Relaxed surfaces of Al2O3 (C2/m)

Miller indices refer to the conventional cell with roughly a = 11.8 Å, b = 2.9 Å, c = 5.6 Å, beta = 103.8°. A slab's termination, or an adsorbate's site, needn't be the most stable one. Unless it was free, the lattice is the bulk crystal's, which may come from another functional.

A (11-2) slab (24 Al and 36 O atoms), relaxed in r2SCAN:
60
Lattice="6.0809 0 0 2.717 7.6201 0 0 0 26.0516" pbc="T T F"
O 0.887 2.286 7.731
O 3.331 3.572 7.76
O 2.08 5.747 7.878
O 4.09 0.988 8.003
Al 1.493 3.991 8.083
O 5.647 4.425 8.107
Al 3.914 5.315 8.09
Al 4.959 2.632 8.179
O 4.504 7.05 8.165
Al 2.235 1.187 8.27
Al 7.414 7.072 8.832
O 5.965 0.07 9.929
O 7.512 4.034 9.872
O 5.064 2.763 9.968
O 3.974 5.241 9.973
O 2.3 1.197 10.059
Al 5.762 4.493 10.12
O 6.245 6.396 10.079
Al 4.397 7.09 10.085
Al 5.472 1.392 10.978
Al 2.675 4.489 10.982
Al 2.434 1.495 11.891
O 5.803 4.701 11.935
O 6.729 2.019 12.037
O 2.161 5.878 11.956
O 4.641 7.171 11.965
O 4.204 0.732 12.07
O 3.05 3.222 12.123
Al 6.475 6.451 12.059
Al 6.178 3.375 13.007
Al 3.383 6.494 13.045
O 6.511 6.646 13.929
O 0.115 0.23 14.014
O 2.641 1.516 13.981
Al 3.086 3.418 13.993
O 4.92 2.697 14.087
O 7.4 3.991 14.095
O 3.759 5.168 14.117
Al 4.41 0.754 14.16
Al 1.373 0.857 15.074
Al 6.887 5.38 15.07
Al 3.799 5.376 15.932
O 4.544 1.052 15.993
Al 5.164 2.779 15.967
O 3.316 3.473 15.972
O 0.879 2.179 16.123
O 5.587 4.628 16.079
O 4.498 7.106 16.084
O 8.13 5.835 16.179
Al 2.147 2.797 17.22
Al 4.609 1.062 17.781
O 5.058 2.819 17.887
O 3.915 5.444 17.945
Al 4.602 7.237 17.873
O 2.754 1.261 18.048
Al 5.647 4.553 17.961
Al 8.069 5.878 17.969
O 7.481 4.122 18.173
O 6.231 6.296 18.292
O 8.675 7.582 18.321

A (11-3) slab (28 Al and 42 O atoms), relaxed in r2SCAN:
70
Lattice="6.0809 0 0 -2.6678 9.8044 0 0 0 24.8299" pbc="T T F"
O -1.513 7.508 6.96
O 1.727 6.447 7.233
Al -0.093 6.787 7.545
O -0.33 5.027 7.571
Al 1.444 4.705 7.85
O 0.858 2.942 7.909
Al 3.179 7.283 7.946
O 3.157 3.996 8.037
Al -0.923 3.445 8.235
O 4.241 1.784 8.486
Al 2.427 2.233 8.458
O 2.069 0.431 8.598
O 2.715 8.941 8.604
Al 0.999 9.452 8.998
O 0.338 7.723 9.068
O 3.74 6.417 9.47
O 1.468 5.16 9.624
Al -2.038 9.722 9.551
Al 3.211 4.667 9.845
O 4.878 3.84 10.019
O 2.619 2.712 10.239
O 0.109 1.453 10.292
Al 0.787 6.585 10.366
Al 4.414 2.01 10.455
O 3.814 0.263 10.663
O -1.674 8.749 11.018
Al 3.843 7.009 11.23
Al 1.269 2.303 11.288
O 2.025 7.48 11.261
O -0.483 6.237 11.584
O 3.364 5.088 11.701
O 0.81 3.862 11.95
Al -0.95 4.362 11.995
Al 1.497 8.984 11.983
O 4.556 2.602 12.194
O 1.66 1.27 12.636
Al 2.051 4.692 12.847
Al -1.583 9.314 12.835
O 5.405 0.01 12.88
O 0.184 8.588 13.129
O 4.031 7.439 13.246
Al 4.947 1.568 13.542
O 1.523 6.196 13.569
Al -0.295 6.667 13.6
O -0.859 4.927 13.812
O 2.402 3.608 14.166
Al 1.801 1.862 14.374
O 0.026 2.418 14.538
Al 2.761 7.092 14.464
O 3.596 1.16 14.591
O 1.338 0.032 14.811
Al 0.337 9.009 14.984
O 2.08 8.516 15.206
Al -0.495 3.954 15.279
O -0.193 7.259 15.36
Al 2.549 4.225 15.832
O 3.21 5.953 15.762
O 4.147 3.441 16.232
O 0.833 4.735 16.225
O 1.975 2.088 16.344
Al 3.789 1.639 16.372
Al 1.058 0.427 16.595
O 0.391 9.68 16.793
O 5.357 0.93 16.921
Al 0.369 6.393 16.884
Al 2.104 8.971 16.98
Al 3.641 6.89 17.285
O -2.203 8.649 17.259
O 1.821 7.229 17.597
O -1.02 6.168 17.87

A (20-1) slab (12 Al and 18 O atoms), relaxed in r2SCAN:
30
Lattice="2.9096 0 0 1.4548 7.0946 0 0 0 26.4886" pbc="T T F"
O 2.91 4.799 7.089
Al 1.455 4.051 7.598
O 1.455 7.09 7.746
O 1.455 2.361 7.891
Al 2.91 6.248 8.382
Al 2.91 1.523 8.698
O 1.455 5.055 9.246
O 1.455 0.534 9.755
O 2.91 2.899 10.014
Al 1.455 3.741 10.465
Al 1.455 0.465 11.509
O 2.91 1.261 12.109
O 2.91 5.935 12.2
O 1.455 3.645 12.258
Al 1.455 5.305 13.224
Al 2.91 2.713 13.265
O 2.91 4.373 14.23
O 1.455 2.083 14.289
O 1.455 6.758 14.38
Al 1.455 0.459 14.979
Al 2.91 4.277 16.024
O 1.455 5.119 16.475
O 1.455 0.389 16.734
O 2.91 2.964 17.243
Al 1.455 6.495 17.79
Al 1.455 1.771 18.107
O 2.91 5.657 18.597
O 2.91 0.928 18.742
Al 2.91 3.967 18.891
O 1.455 3.219 19.4
